Relaxed structures from a DFT study of these cases:
- tetrakis(tert-butoxo)hafnium adsorbed on a full inhibitor layer of acetic acid (bound by AcOH → C2H3O2* + ½ H2; 6.7 per nm²) on bare Cu(111)
- tetrakis(tert-butoxo)hafnium adsorbed on a full inhibitor layer of acetic acid (bound by AcOH → C2H3O2* + ½ H2; 6.7 per nm²), less one molecule per cell, on bare Cu(111)
- the reaction Hf(OtBu)4 → C16H35HfO4* + H* (by C-H scission; Hf(OtBu)4 = tetrakis(tert-butoxo)hafnium) at a full inhibitor layer of acetic acid (bound by AcOH → C2H3O2* + ½ H2; 6.7 per nm²), less one molecule per cell, on bare Cu(111)

They can include metastable forms and reference structures, such as a clean host or a free molecule. Learned potentials proposed many of the starting structures, and made any amorphous part.

A slab (C36Cu108H66HfO24), relaxed in r2SCAN+rVV10 with the first 54 atoms held:
235
Lattice="13.0813 0 0 -6.5407 11.3288 0 0 0 32.5" pbc="T T F"
Cu 2.907 0 6
Cu 7.267 0 6
Cu 11.628 0 6
Cu 0.727 1.259 6
Cu 5.087 1.259 6
Cu 9.448 1.259 6
Cu -1.454 2.518 6
Cu 2.907 2.518 6
Cu 7.267 2.518 6
Cu 0.727 3.776 6
Cu 5.087 3.776 6
Cu 9.448 3.776 6
Cu -1.454 5.035 6
Cu 2.907 5.035 6
Cu 7.267 5.035 6
Cu -3.634 6.294 6
Cu 0.727 6.294 6
Cu 5.087 6.294 6
Cu -1.454 7.553 6
Cu 2.907 7.553 6
Cu 7.267 7.553 6
Cu -3.634 8.811 6
Cu 0.727 8.811 6
Cu 5.087 8.811 6
Cu -5.814 10.07 6
Cu -1.453 10.07 6
Cu 2.907 10.07 6
Cu 1.454 0 8.056
Cu 5.814 0 8.056
Cu 10.174 0 8.056
Cu -0.727 1.259 8.056
Cu 3.634 1.259 8.056
Cu 7.994 1.259 8.056
Cu 1.454 2.518 8.056
Cu 5.814 2.518 8.056
Cu 10.174 2.518 8.056
Cu -0.727 3.776 8.056
Cu 3.634 3.776 8.056
Cu 7.994 3.776 8.056
Cu -2.907 5.035 8.056
Cu 1.454 5.035 8.056
Cu 5.814 5.035 8.056
Cu -0.727 6.294 8.056
Cu 3.634 6.294 8.056
Cu 7.994 6.294 8.056
Cu -2.907 7.553 8.056
Cu 1.454 7.553 8.056
Cu 5.814 7.553 8.056
Cu -5.087 8.811 8.056
Cu -0.727 8.811 8.056
Cu 3.634 8.811 8.056
Cu -2.907 10.07 8.056
Cu 1.454 10.07 8.056
Cu 5.814 10.07 8.056
Cu 4.353 0.015 10.119
Cu 8.727 0.014 10.115
Cu 2.153 1.246 10.141
Cu 10.873 1.25 10.052
Cu 6.546 1.264 10.149
Cu -0.004 2.498 10.145
Cu 8.713 2.483 10.137
Cu 6.537 3.717 10.124
Cu -2.177 3.768 10.09
Cu -0.009 5.004 10.145
Cu 8.713 5.04 10.076
Cu -2.199 6.28 10.121
Cu 2.156 6.25 10.131
Cu 6.509 6.268 10.081
Cu -0.022 7.517 10.111
Cu 4.357 7.519 10.12
Cu 8.717 7.541 10.076
Cu -2.167 8.822 10.065
Cu 2.176 8.781 10.059
Cu 6.523 8.799 10.081
Cu -4.378 10.074 10.101
Cu 0.015 10.061 10.061
Cu 4.35 10.064 10.085
Cu 6.527 11.307 10.128
Cu 4.35 2.503 10.168
Cu 2.168 3.74 10.155
Cu 4.343 5.001 10.152
Cu 9.412 3.812 12.048
Cu 7.27 4.993 12.049
Cu -3.611 8.815 12.027
Cu 2.874 10.084 12.042
Cu 11.512 0.022 12.071
Cu 11.491 2.514 12.062
Cu 2.906 7.469 12.093
Cu 7.256 7.529 12.052
Cu -1.516 7.556 12.122
Cu 0.705 8.763 12.054
Cu 5.065 8.831 12.105
Cu 7.271 10.003 12.147
Cu -1.416 10.067 12.07
Cu -3.616 11.28 12.141
Cu 0.756 11.301 12.082
Cu 0.683 1.187 12.187
Cu 5.156 1.269 12.218
Cu 2.914 2.459 12.191
Cu 0.673 3.726 12.21
Cu 5.146 3.754 12.182
Cu -1.531 5.004 12.171
Cu 2.878 5.006 12.177
Cu 0.645 6.284 12.185
Cu 5.122 6.295 12.178
Cu 9.359 6.277 12.185
Cu 7.428 2.461 12.329
O 2.359 8.802 13.531
O 11.136 1.302 13.659
O -0.128 10.389 13.747
O -2.45 8.334 13.859
O 5.032 9.139 14.049
O 2.926 2.159 14.121
O 5.465 3.955 14.099
O 2.716 5.03 14.125
O -1.592 5.292 14.13
O 5.354 6.201 14.137
O 0.173 6.676 14.107
O 8.985 6.843 14.123
O 7.241 9.447 14.069
O -3.647 11.249 14.097
O 5.445 1.013 14.211
O 0.219 1.061 14.165
O 0.801 3.86 14.181
O 7.998 2.017 14.327
C 12.13 1.347 14.484
C -3.405 7.806 14.535
H 8.065 4.634 14.645
C 6.127 9.328 14.647
C -0.616 11.253 14.571
C 2.883 1.037 14.685
C 1.796 4.406 14.725
C 5.404 5.065 14.693
C -0.783 6.082 14.686
C 2.543 9.102 14.769
H 9.712 4.131 14.924
O 2.575 10.308 15.098
C 8.695 4.066 15.329
H 3.433 7.279 15.319
C 8.268 2.638 15.362
H 1.719 7.407 15.674
C 2.665 7.954 15.705
H -3.852 9.499 15.659
H -1.512 2.875 15.802
C 11.817 1.811 15.867
C -3.697 8.439 15.859
C -0.638 10.867 16.016
C 6.066 9.424 16.147
C 2.81 1.047 16.186
C 1.92 4.339 16.226
C 5.455 5.048 16.191
C -0.961 6.33 16.16
H 0.179 10.185 16.248
H -1.581 10.343 16.194
H 10.94 1.282 16.259
H 8.679 4.519 16.318
H -4.583 8.007 16.307
H -0.701 7.361 16.403
H 5.153 9.949 16.439
H 1.864 1.502 16.482
H -0.41 1.679 16.526
O 8.24 2.053 16.538
H 2.848 3.82 16.462
H 6.404 5.48 16.51
H -1.981 6.105 16.466
H -2.845 8.325 16.53
H 6.942 9.927 16.548
H 2.877 0.047 16.607
H 3.619 1.667 16.572
H 5.39 4.034 16.583
H 1.998 5.346 16.639
H 4.653 5.668 16.592
H 6.008 8.412 16.561
H 5.946 0.417 16.656
H 1.08 3.811 16.674
H -0.29 5.672 16.713
H 2.896 8.28 16.716
Cu 2.594 10.985 16.784
H 8.152 6.359 17.483
H -1.345 3.848 17.976
H 3.843 9.16 18.285
H 9.585 5.807 18.354
H 1.352 9.146 18.366
O 9.111 0.2 18.532
H 4.421 0.923 18.453
H 11.826 1.224 18.527
H 5.849 6.097 18.494
C 8.598 6.257 18.472
Hf 8.309 2.245 18.629
O 7.632 4.093 18.737
H 8.715 7.256 18.9
C -1.208 4.042 19.042
H -0.144 4.206 19.233
H 4.87 3.262 19.333
H -1.749 4.954 19.298
C 7.715 5.372 19.346
C 3.876 9.623 19.273
H 4.775 10.236 19.327
H -1.538 10.837 19.339
C 4.587 0.512 19.448
C 1.377 9.603 19.36
O 6.773 1.462 19.539
C 12.132 1.598 19.503
H 0.123 1.809 19.487
O 9.977 2.688 19.526
C 6.329 6.01 19.467
H 0.49 10.224 19.475
C 2.626 10.466 19.511
C 11.34 2.862 19.854
H 6.42 7.012 19.892
H 3.622 0.433 19.954
H 3.948 8.828 20.019
H 5.683 5.423 20.118
H 1.356 8.804 20.106
H 11.957 0.811 20.236
C 5.538 1.415 20.23
C 4.953 2.817 20.327
H 9.318 4.803 20.669
C 8.323 5.234 20.74
H 3.964 2.795 20.791
H 5.604 3.452 20.928
C 2.68 11.074 20.909
H 10.121 0.343 21.035
H 8.356 0.382 21.085
H 8.385 6.206 21.234
C -1.603 3.143 21.35
H 7.709 4.572 21.355
C 5.766 0.849 21.63
H -0.548 3.196 21.627
H -2.074 4.087 21.624
H -0.379 11.162 21.578
H 2.683 10.281 21.66
H 11.011 2.344 21.927
H 4.829 0.825 22.19
H 6.477 1.471 22.178

A slab (C34Cu108H63HfO22), relaxed in r2SCAN+rVV10 with the first 54 atoms held:
228
Lattice="13.0813 0 0 -6.5407 11.3288 0 0 0 32.5" pbc="T T F"
Cu 2.907 0 6
Cu 7.267 0 6
Cu 11.628 0 6
Cu 0.727 1.259 6
Cu 5.087 1.259 6
Cu 9.448 1.259 6
Cu -1.454 2.518 6
Cu 2.907 2.518 6
Cu 7.267 2.518 6
Cu 0.727 3.776 6
Cu 5.087 3.776 6
Cu 9.448 3.776 6
Cu -1.454 5.035 6
Cu 2.907 5.035 6
Cu 7.267 5.035 6
Cu -3.634 6.294 6
Cu 0.727 6.294 6
Cu 5.087 6.294 6
Cu -1.454 7.553 6
Cu 2.907 7.553 6
Cu 7.267 7.553 6
Cu -3.634 8.811 6
Cu 0.727 8.811 6
Cu 5.087 8.811 6
Cu -5.814 10.07 6
Cu -1.453 10.07 6
Cu 2.907 10.07 6
Cu 1.454 0 8.056
Cu 5.814 0 8.056
Cu 10.174 0 8.056
Cu -0.727 1.259 8.056
Cu 3.634 1.259 8.056
Cu 7.994 1.259 8.056
Cu 1.454 2.518 8.056
Cu 5.814 2.518 8.056
Cu 10.174 2.518 8.056
Cu -0.727 3.776 8.056
Cu 3.634 3.776 8.056
Cu 7.994 3.776 8.056
Cu -2.907 5.035 8.056
Cu 1.454 5.035 8.056
Cu 5.814 5.035 8.056
Cu -0.727 6.294 8.056
Cu 3.634 6.294 8.056
Cu 7.994 6.294 8.056
Cu -2.907 7.553 8.056
Cu 1.454 7.553 8.056
Cu 5.814 7.553 8.056
Cu -5.087 8.811 8.056
Cu -0.727 8.811 8.056
Cu 3.634 8.811 8.056
Cu -2.907 10.07 8.056
Cu 1.454 10.07 8.056
Cu 5.814 10.07 8.056
Cu 6.505 1.238 10.061
Cu 10.902 1.221 10.132
Cu 0.012 2.503 10.138
Cu 8.744 2.499 10.081
Cu 2.156 3.745 10.098
Cu 6.528 3.76 10.058
Cu 10.886 3.777 10.133
Cu -0.022 5.014 10.133
Cu 4.363 5.017 10.086
Cu 8.703 4.999 10.112
Cu -2.193 6.279 10.106
Cu 2.151 6.293 10.109
Cu 6.533 6.28 10.107
Cu 4.343 7.516 10.103
Cu -4.356 7.557 10.089
Cu -0.001 7.551 10.076
Cu -2.193 8.814 10.134
Cu 2.191 8.787 10.074
Cu 6.561 8.797 10.094
Cu -0.023 10.056 10.075
Cu 4.356 10.068 10.086
Cu -2.21 11.322 10.145
Cu 2.179 11.322 10.085
Cu 2.17 1.254 10.165
Cu 4.338 2.499 10.155
Cu -4.37 10.062 10.172
Cu 6.543 11.318 10.159
Cu 7.258 0.021 12.044
Cu 7.265 2.473 11.996
Cu 2.905 5.04 12.026
Cu 5.076 8.773 12.02
Cu 11.613 2.492 12.094
Cu 5.095 3.773 12.121
Cu 7.242 4.951 12.108
Cu 0.726 6.298 12.129
Cu 9.42 6.251 12.073
Cu -1.426 7.54 12.083
Cu 7.26 7.517 12.111
Cu 0.746 8.829 12.054
Cu 2.917 10.041 12.074
Cu 2.888 0.004 12.196
Cu 9.444 1.23 12.156
Cu 0.685 1.258 12.219
Cu 5.114 1.262 12.184
Cu 2.913 2.555 12.212
Cu 9.426 3.72 12.203
Cu 0.695 3.786 12.189
Cu -1.523 4.998 12.202
Cu 5.062 6.304 12.168
Cu 2.914 7.511 12.197
Cu -3.587 8.786 12.199
Cu 7.246 10.005 12.196
Cu -1.423 10.063 12.158
Cu 5.058 11.289 12.217
O 1.721 9.659 13.728
O 6.168 4.217 13.849
O 8.191 6.683 13.782
O -0.238 7.101 13.814
O 2.739 0.069 14.145
O 5.501 1.091 14.117
O 8.985 1.284 14.068
O 3.04 3.184 14.128
O 9.07 3.53 14.149
O 1.056 4.239 14.098
O 6.831 9.547 14.106
O -1.16 10.175 14.097
O 4.851 10.607 14.108
O 0.779 1.162 14.189
O -1.657 5.414 14.186
O 5.175 6.195 14.176
O 2.763 7.747 14.23
O -3.482 8.376 14.18
C 5.723 5.155 14.601
C -0.927 6.343 14.59
C -4.177 7.415 14.567
C 2.173 8.794 14.565
C 1.749 0.569 14.739
C 8.831 2.398 14.652
C 2.136 3.894 14.655
C 5.746 9.902 14.653
C -1.132 11.29 14.68
H 7.176 2.402 15.929
H 2.799 5.439 15.918
H 4.979 8.413 15.921
H 10.978 2.222 16.03
C 8.262 2.346 16.041
H -1.366 3.822 15.962
C 2.383 4.432 16.038
C 8.88 7.021 16.01
C 1.943 9.125 16.007
C 5.484 9.378 16.039
C 5.878 4.948 16.077
H 9.198 5.977 16.086
C -0.835 6.664 16.052
C 1.737 0.469 16.243
H -0.368 2.389 16.209
H -1.147 7.703 16.185
H 0.865 9.175 16.173
H 2.351 10.12 16.198
C -1.19 11.286 16.185
H 5.409 4.001 16.345
H 6.938 4.858 16.315
H 0.211 6.595 16.357
H 7.855 7.082 16.376
H 4.751 0.799 16.527
H 8.514 1.4 16.519
C -1.323 2.853 16.458
H -1.608 10.347 16.545
H 6.361 0.079 16.584
H 0.714 0.43 16.615
H 8.614 3.18 16.645
H 3.099 3.818 16.582
H 1.446 4.509 16.584
H 5.432 5.765 16.642
H -3.555 7.652 16.613
H 6.42 9.213 16.569
H 4.835 10.051 16.597
H -4.24 10.924 16.565
H 2.215 1.363 16.654
H -1.452 6.001 16.654
H 2.395 8.388 16.667
H 5.923 2.364 18.024
C -1.499 2.991 17.965
H 10.383 1.209 18.18
O 10.473 3.851 18.236
H -0.098 4.618 18.189
H -4.896 8.705 18.208
H 12.119 0.931 18.391
H 0.62 3.014 18.433
C 11.302 1.628 18.596
C -0.268 3.625 18.607
H 6.864 7.656 18.743
H 5.037 3.636 18.882
C 5.515 2.66 18.991
C 7.644 8.341 19.081
H 7.744 1.086 19.188
H 4.763 1.926 19.291
O 9.108 6.469 19.385
H -2.741 8.762 19.478
O 7.583 3.694 19.555
Hf 9.313 4.547 19.617
H 7.17 9.193 19.573
H 11.189 1.719 19.68
H -0.417 3.729 19.685
C 6.639 2.745 20.016
C 8.598 7.623 20.033
C 7.336 1.393 20.154
C -3.304 8.525 20.383
H 6.64 0.623 20.498
H -3.644 9.458 20.837
H 8.157 1.463 20.872
H 7.034 6.515 21.034
H -2.635 8.019 21.082
H 5.623 4.19 21.256
O 10.08 4.156 21.323
C 7.85 7.193 21.295
C 6.106 3.218 21.366
H 5.378 2.514 21.773
H 7.428 8.053 21.821
H -0.746 2.868 21.851
H 8.529 6.673 21.977
H 6.927 3.319 22.079
H -0.835 5.382 22.167
H 10.945 1.876 22.317
C -1.544 2.753 22.585
C 10.651 3.994 22.607
C -1.608 5.24 22.924
H -2.251 6.123 22.931
H 8.945 2.923 23.385
H -1.093 2.58 23.564
C 9.52 3.82 23.617
H 8.848 4.68 23.586
H -1.128 5.153 23.901
H 9.916 3.725 24.63

A slab (C34Cu108H63HfO22), relaxed in r2SCAN+rVV10 with the first 54 atoms held:
228
Lattice="13.0813 0 0 -6.5407 11.3288 0 0 0 32.5" pbc="T T F"
Cu 2.907 0 6
Cu 7.267 0 6
Cu 11.628 0 6
Cu 0.727 1.259 6
Cu 5.087 1.259 6
Cu 9.448 1.259 6
Cu -1.454 2.518 6
Cu 2.907 2.518 6
Cu 7.267 2.518 6
Cu 0.727 3.776 6
Cu 5.087 3.776 6
Cu 9.448 3.776 6
Cu -1.454 5.035 6
Cu 2.907 5.035 6
Cu 7.267 5.035 6
Cu -3.634 6.294 6
Cu 0.727 6.294 6
Cu 5.087 6.294 6
Cu -1.454 7.553 6
Cu 2.907 7.553 6
Cu 7.267 7.553 6
Cu -3.634 8.811 6
Cu 0.727 8.811 6
Cu 5.087 8.811 6
Cu -5.814 10.07 6
Cu -1.453 10.07 6
Cu 2.907 10.07 6
Cu 1.454 0 8.056
Cu 5.814 0 8.056
Cu 10.174 0 8.056
Cu -0.727 1.259 8.056
Cu 3.634 1.259 8.056
Cu 7.994 1.259 8.056
Cu 1.454 2.518 8.056
Cu 5.814 2.518 8.056
Cu 10.174 2.518 8.056
Cu -0.727 3.776 8.056
Cu 3.634 3.776 8.056
Cu 7.994 3.776 8.056
Cu -2.907 5.035 8.056
Cu 1.454 5.035 8.056
Cu 5.814 5.035 8.056
Cu -0.727 6.294 8.056
Cu 3.634 6.294 8.056
Cu 7.994 6.294 8.056
Cu -2.907 7.553 8.056
Cu 1.454 7.553 8.056
Cu 5.814 7.553 8.056
Cu -5.087 8.811 8.056
Cu -0.727 8.811 8.056
Cu 3.634 8.811 8.056
Cu -2.907 10.07 8.056
Cu 1.454 10.07 8.056
Cu 5.814 10.07 8.056
Cu -0.015 2.522 10.037
Cu 6.537 11.281 10.048
Cu 6.527 1.248 10.097
Cu 10.868 1.246 10.073
Cu 2.197 1.25 10.081
Cu 4.347 2.495 10.114
Cu 8.73 2.523 10.103
Cu -2.185 3.792 10.108
Cu 2.156 3.765 10.137
Cu 6.545 3.771 10.098
Cu -0.03 5.014 10.092
Cu 4.324 5.045 10.116
Cu 8.713 5.023 10.15
Cu -2.185 6.269 10.128
Cu -0.021 7.517 10.119
Cu 8.712 7.525 10.134
Cu -2.176 8.801 10.094
Cu 2.19 8.801 10.087
Cu 6.544 8.796 10.149
Cu -4.363 10.041 10.117
Cu 0.013 10.027 10.074
Cu 4.354 10.035 10.117
Cu -2.181 11.32 10.123
Cu 2.177 11.321 10.11
Cu 2.143 6.268 10.152
Cu 6.538 6.287 10.155
Cu 4.361 7.539 10.155
Cu 0.72 1.254 11.971
Cu 11.598 2.46 12.048
Cu 2.94 0.002 12.129
Cu 11.625 0.017 12.08
Cu 7.264 2.483 12.097
Cu 0.641 3.719 12.094
Cu 5.078 3.761 12.05
Cu 9.522 3.772 12.135
Cu 0.591 6.191 12.146
Cu 9.452 6.246 12.144
Cu 2.904 7.53 12.125
Cu -1.472 7.57 12.138
Cu 0.759 8.727 12.1
Cu -3.592 8.819 12.116
Cu -1.413 10.083 12.096
Cu 0.732 11.271 12.062
Cu 5.078 1.291 12.211
Cu 9.464 1.253 12.169
Cu 2.896 2.503 12.16
Cu 2.863 5.01 12.201
Cu 7.245 4.994 12.191
Cu 5.065 6.284 12.181
Cu 7.295 7.585 12.204
Cu 5.101 8.842 12.197
Cu -5.807 10.136 12.17
Cu 2.926 10.11 12.15
O 1.842 8.068 13.812
O -0.263 10.485 13.784
Cu -0.606 1.277 13.918
O 8.264 1.768 13.866
O -0.186 3.737 13.918
O -0.302 5.971 13.911
O -2.522 8.366 13.884
O -4.601 10.802 13.877
O 2.763 2.603 14.116
O 9.587 3.548 14.114
O 6.871 4.737 14.133
O 5.097 6.111 14.14
O -3.385 6.313 14.094
O 5.337 1.132 14.246
O 2.592 4.839 14.155
O 7.334 7.949 14.167
O 5.368 9.031 14.153
O 2.726 10.093 14.164
C -0.497 4.852 14.454
C 5.946 0.1 14.592
C 8.777 2.711 14.568
C -2.988 7.393 14.579
C 2.351 8.975 14.57
C 2.542 3.705 14.699
C 5.933 5.362 14.707
C 6.366 8.529 14.735
C 1.712 0.089 14.972
O 0.65 0.706 15.239
H -2.206 4.607 15.628
H 3.448 0.904 15.791
C -1.144 4.795 15.804
H -3.171 10.478 15.946
C 2.785 0.065 16.018
H 7.267 2.785 16.032
C 8.355 2.782 16.004
C 2.49 8.599 16.013
H 0.917 11.149 16.025
C -0.174 11.21 16.015
C -3.051 7.602 16.064
H 3.092 7.687 16.058
C 2.188 3.638 16.161
C 5.776 5.158 16.192
C 6.421 8.665 16.236
H 11.214 1.778 16.322
H 1.482 2.819 16.321
H -1.028 5.739 16.327
H -3.78 8.39 16.258
H -0.733 3.975 16.393
H 5.396 4.148 16.357
H -2.082 7.942 16.433
H 1.507 8.356 16.419
H -0.561 10.249 16.36
H 11.899 0.157 16.513
H 8.703 1.897 16.534
H 8.747 3.68 16.478
H 1.765 4.582 16.495
H 6.925 9.604 16.481
H 5.069 5.873 16.608
H -3.356 6.691 16.573
H 5.415 8.712 16.649
H 2.96 9.396 16.587
H 6.03 0.681 16.667
H 3.084 3.425 16.748
H 6.741 5.232 16.693
H 6.983 7.845 16.68
H 10.189 0.43 16.854
C 11.188 0.867 16.93
H 2.363 0.206 17.012
H 4.752 2.154 17.58
H 0.592 6.435 17.61
H 2.981 5.809 18.034
C 11.535 1.178 18.382
O -0.243 1.744 18.438
H 10.587 3.119 18.408
H -2.246 11.133 18.432
C 4.991 2.458 18.601
H 4.74 3.516 18.71
C 0.44 6.662 18.665
H 6.066 2.337 18.758
H 0.585 7.735 18.813
H 5.708 10.507 18.766
H -0.588 6.407 18.931
H 9.528 1.806 18.958
C 10.553 2.187 18.976
C 2.852 6.119 19.072
H 3.102 7.18 19.15
H 4.006 10.749 19.195
C 4.995 11.214 19.195
O 2.812 1.803 19.306
C 4.518 0.141 19.445
O 1.131 4.485 19.355
C 1.416 5.861 19.521
C 4.186 1.623 19.592
Hf 1.065 2.577 19.606
H -0.966 11.284 19.649
H 3.551 5.552 19.692
H 10.822 2.402 20.015
H -2.621 10.881 20.144
H 11.825 0.089 20.228
C 4.458 2.091 21.02
C 1.243 6.213 20.995
H 4.192 3.146 21.125
H 1.474 7.265 21.177
H 5.513 1.976 21.279
H 0.215 6.024 21.307
O 0.548 2.247 21.418
H 1.91 5.599 21.607
H 3.86 1.511 21.724
H 11.428 1.103 22.371
H -1.394 3.609 22.533
H 12.831 0.05 22.624
C 0.186 2.161 22.783
C 12.338 0.965 22.959
H 0.148 4.303 23.06
C -0.525 3.452 23.175
H 1.962 1.052 23.316
H 2.14 2.811 23.432
C 1.458 1.976 23.604
H 12.056 0.845 24.007
H -0.862 3.412 24.213
H 1.23 1.929 24.671

A slab (C34Cu108H63HfO22), relaxed in r2SCAN+rVV10 with the first 54 atoms held:
228
Lattice="13.0813 0 0 -6.5407 11.3288 0 0 0 32.5" pbc="T T F"
Cu 2.907 0 6
Cu 7.267 0 6
Cu 11.628 0 6
Cu 0.727 1.259 6
Cu 5.087 1.259 6
Cu 9.448 1.259 6
Cu -1.454 2.518 6
Cu 2.907 2.518 6
Cu 7.267 2.518 6
Cu 0.727 3.776 6
Cu 5.087 3.776 6
Cu 9.448 3.776 6
Cu -1.454 5.035 6
Cu 2.907 5.035 6
Cu 7.267 5.035 6
Cu -3.634 6.294 6
Cu 0.727 6.294 6
Cu 5.087 6.294 6
Cu -1.454 7.553 6
Cu 2.907 7.553 6
Cu 7.267 7.553 6
Cu -3.634 8.811 6
Cu 0.727 8.811 6
Cu 5.087 8.811 6
Cu -5.814 10.07 6
Cu -1.453 10.07 6
Cu 2.907 10.07 6
Cu 1.454 0 8.056
Cu 5.814 0 8.056
Cu 10.174 0 8.056
Cu -0.727 1.259 8.056
Cu 3.634 1.259 8.056
Cu 7.994 1.259 8.056
Cu 1.454 2.518 8.056
Cu 5.814 2.518 8.056
Cu 10.174 2.518 8.056
Cu -0.727 3.776 8.056
Cu 3.634 3.776 8.056
Cu 7.994 3.776 8.056
Cu -2.907 5.035 8.056
Cu 1.454 5.035 8.056
Cu 5.814 5.035 8.056
Cu -0.727 6.294 8.056
Cu 3.634 6.294 8.056
Cu 7.994 6.294 8.056
Cu -2.907 7.553 8.056
Cu 1.454 7.553 8.056
Cu 5.814 7.553 8.056
Cu -5.087 8.811 8.056
Cu -0.727 8.811 8.056
Cu 3.634 8.811 8.056
Cu -2.907 10.07 8.056
Cu 1.454 10.07 8.056
Cu 5.814 10.07 8.056
Cu -0.023 7.531 10.049
Cu 6.526 1.232 10.069
Cu 2.178 1.257 10.143
Cu 10.899 1.261 10.085
Cu -0.021 2.479 10.097
Cu 4.351 2.513 10.128
Cu 8.739 2.522 10.07
Cu 2.173 3.752 10.095
Cu 6.541 3.756 10.076
Cu -0.021 4.998 10.065
Cu 4.349 5.027 10.121
Cu 8.716 5.019 10.134
Cu -2.194 6.266 10.125
Cu 2.192 6.291 10.09
Cu 6.523 6.294 10.149
Cu -2.212 8.79 10.124
Cu 2.185 8.796 10.088
Cu -0.017 10.042 10.06
Cu 4.354 10.04 10.097
Cu -2.201 11.322 10.108
Cu 2.162 11.317 10.09
Cu 6.556 11.299 10.112
Cu 10.915 3.747 10.227
Cu 4.353 7.536 10.158
Cu 8.691 7.536 10.157
Cu 6.547 8.808 10.16
Cu -4.361 10.04 10.156
Cu 7.298 2.449 12.019
Cu 0.713 6.249 11.998
Cu 0.716 8.74 12.037
Cu 2.924 0.014 12.146
Cu 9.471 1.245 12.094
Cu 5.103 1.293 12.125
Cu 0.683 3.728 12.063
Cu 5.121 3.769 12.109
Cu 2.838 5.024 12.108
Cu 7.265 5 12.124
Cu 9.441 6.251 12.143
Cu -1.435 7.54 12.107
Cu -1.467 10.047 12.091
Cu 2.874 10.063 12.108
Cu 0.693 11.238 12.085
Cu 5.071 11.311 12.069
Cu 0.721 1.265 12.153
Cu 2.929 2.542 12.201
Cu 9.479 3.759 12.203
Cu -1.417 5.014 12.226
Cu 4.998 6.279 12.204
Cu 7.232 7.528 12.23
Cu 2.842 7.554 12.201
Cu -3.624 8.778 12.218
Cu 5.071 8.82 12.153
Cu -5.812 10.11 12.22
Cu -1.367 2.455 12.486
H 10.836 1.114 13.016
O 8.144 1.593 13.742
O 6.276 4.196 13.813
O -0.395 10.517 13.777
O 2.271 4.942 14.003
O -0.689 7.654 13.961
O 2.605 10.113 14.04
O 5.392 1.267 14.102
H 0.795 1.674 14.111
C -0.064 2.369 14.131
O -0.651 5.419 14.059
O -3.526 6.283 14.071
O 2.45 7.874 14.131
O 5.155 8.84 14.09
O -3.586 11.302 14.087
O 3.116 2.876 14.159
O 9.118 3.551 14.165
O 4.908 5.91 14.218
O 7.027 7.612 14.207
O -3.391 8.518 14.177
O -5.638 10.425 14.184
H 0.385 3.358 14.267
C 5.709 0.141 14.524
C 8.529 2.517 14.541
C 5.7 5.031 14.605
C -0.456 6.563 14.558
C 2.711 3.953 14.664
C -3.408 7.371 14.695
C 6.077 8.257 14.723
C 2.532 9.016 14.66
C -4.563 10.817 14.718
H 10.565 0.882 14.978
H 5.504 11.264 15.071
H 10.829 3.61 15.349
C 11.505 0.772 15.516
C -0.737 2.041 15.496
H 1.211 6.473 15.801
C 0.141 6.644 15.93
C 8.241 2.287 15.994
C -1.506 3.234 16.043
C -0.936 11.16 15.984
H 7.162 2.18 16.107
C 6.051 4.904 16.057
H -1.342 10.155 16.102
H -0.8 4.036 16.244
C 2.726 4.1 16.16
H 7.127 5.063 16.154
C -3.255 7.258 16.191
C 5.98 8.345 16.221
C 2.508 9.118 16.162
C -4.405 10.698 16.205
H 8.702 1.345 16.298
O 0.352 1.825 16.418
H 5.827 3.893 16.395
H 3.168 5.061 16.424
H -0.015 7.629 16.364
H -3.773 9.832 16.398
H 0.062 11.18 16.427
H 4.969 0.563 16.476
H 1.689 4.106 16.505
H -3.028 6.228 16.466
H 5.065 7.842 16.535
H -2.472 7.929 16.545
H 5.892 9.395 16.504
H 1.514 9.45 16.47
H 3.229 9.872 16.477
H 2.646 0.251 16.589
H 11.273 0.528 16.559
H 8.611 3.104 16.606
H 3.253 3.276 16.636
H -0.265 5.87 16.577
H 2.72 8.161 16.634
H 5.51 5.626 16.66
H -4.191 7.554 16.666
H 6.836 7.891 16.714
H -5.364 10.559 16.699
H 11.092 2.956 16.986
H 5.248 1.989 18.172
Hf 0.745 1.801 18.311
H -1.436 5.366 18.374
H 1.061 5.8 18.536
H 4.702 9.712 18.452
H -2.161 10.959 18.539
O 2.666 1.642 18.59
H 3.789 11.133 18.986
O -0.171 0.322 19.131
H 4.609 3.321 19.146
C 4.89 2.266 19.165
O 0.141 3.404 19.167
C 4.413 10.302 19.322
C -1.45 5.158 19.444
C 3.683 1.413 19.547
C -2.507 11.255 19.53
H -2.246 4.437 19.642
C 1.024 5.573 19.603
H 6.885 9.124 19.56
H -3.393 10.663 19.772
H 5.707 2.133 19.877
C -0.107 4.59 19.894
H 1.982 5.137 19.896
H -1.68 6.085 19.975
H 3.821 9.671 19.987
C 5.655 10.831 20.033
H 0.883 6.506 20.152
H -1.724 11.026 20.256
C 6.566 9.679 20.445
H 11.179 1.184 20.919
C 3.168 1.819 20.926
H 2.899 2.877 20.926
H -5.626 10.065 20.948
H 6.054 8.994 21.124
C 11.801 0.345 21.241
H 2.279 1.235 21.183
C -0.149 4.245 21.379
H -0.94 3.518 21.573
H -0.39 0.746 21.729
H 3.921 1.652 21.699
H 0.802 3.811 21.694
H -0.34 5.136 21.98
H 4.7 11.083 21.969
